Relaxed point defects in Ti4C3N (Pm-3m)

Each is one defect in a periodic cell, named by the atoms that it adds and removes. Nearby atoms may have rearranged, and its site needn't be the most stable one. Unless it was free, the lattice is the bulk crystal's, which may come from another functional.

One Ti vacancy (C27N9Ti35), relaxed in r2SCAN:
71
Lattice="0 -4.3011 -8.6023 -8.6023 0 4.3011 -4.3011 8.6023 0" pbc="T T T"
C -2.141 -0.013 -8.591
N -2.271 -2.153 -6.453
Ti -2.108 -0.061 -6.451
Ti -4.331 -2.161 -6.447
C -4.314 -0.015 -6.449
N -6.456 2.142 -6.448
Ti -4.291 2.139 -6.44
C -4.304 4.224 -6.45
Ti -6.41 4.343 -6.449
Ti -2.101 -2.152 -4.35
C -8.607 -2.147 -4.376
Ti -8.603 -4.277 -4.27
C -4.301 -2.151 -4.301
Ti -6.501 -2.149 -4.252
Ti -8.605 -0.025 -4.28
C -6.467 -0.01 -4.291
Ti -4.3 -0.014 -4.3
C -2.136 -0.013 -4.314
C -4.301 2.138 -4.299
Ti -10.753 2.152 -4.277
C -8.603 2.163 -4.303
Ti -6.452 2.151 -4.301
C -10.767 4.314 -4.289
Ti -8.604 4.316 -4.302
C -6.437 4.312 -4.311
Ti -4.298 4.326 -4.322
C -4.297 6.448 -4.226
Ti -4.271 -2.14 -2.156
Ti -6.493 -0.042 -2.154
C -4.285 0.002 -2.152
Ti -2.136 0 -2.151
C -8.599 0.077 -2.153
Ti -4.292 2.149 -2.155
N -2.153 2.15 -2.161
N -10.753 2.151 -2.151
Ti -8.612 2.162 -2.162
N -6.447 2.159 -2.154
C -8.589 4.316 -2.153
Ti -6.44 4.314 -2.155
Ti -10.795 4.362 -2.151
N -6.331 -2.148 -2.15
C -4.294 4.292 -2.145
N -6.434 6.454 -2.141
Ti -4.288 6.459 -2.137
Ti -8.602 -0.024 -0.031
C -6.464 -0.01 -0.014
Ti -4.301 0 0
C -2.138 0.01 0.014
Ti -10.753 2.15 -0.024
Ti -6.461 2.147 -0.023
C -4.312 2.143 -0.007
Ti -2.112 2.147 0.045
C -8.608 2.161 -0.011
C -10.763 4.315 -0.011
Ti -8.604 4.312 -0.01
C -6.452 4.301 0
Ti -4.299 4.291 0.01
C -4.296 6.442 0.011
Ti -10.792 6.455 -0.045
C -8.592 6.459 0.007
Ti -6.442 6.455 0.023
Ti -8.616 2.144 2.137
N -6.47 2.148 2.141
C -8.61 4.31 2.145
C -8.602 0 2.151
Ti -6.467 0 2.151
C -4.317 -0.002 2.152
Ti -10.753 4.301 2.151
Ti -6.463 4.288 2.155
N -10.75 6.453 2.161
Ti -8.611 6.453 2.155
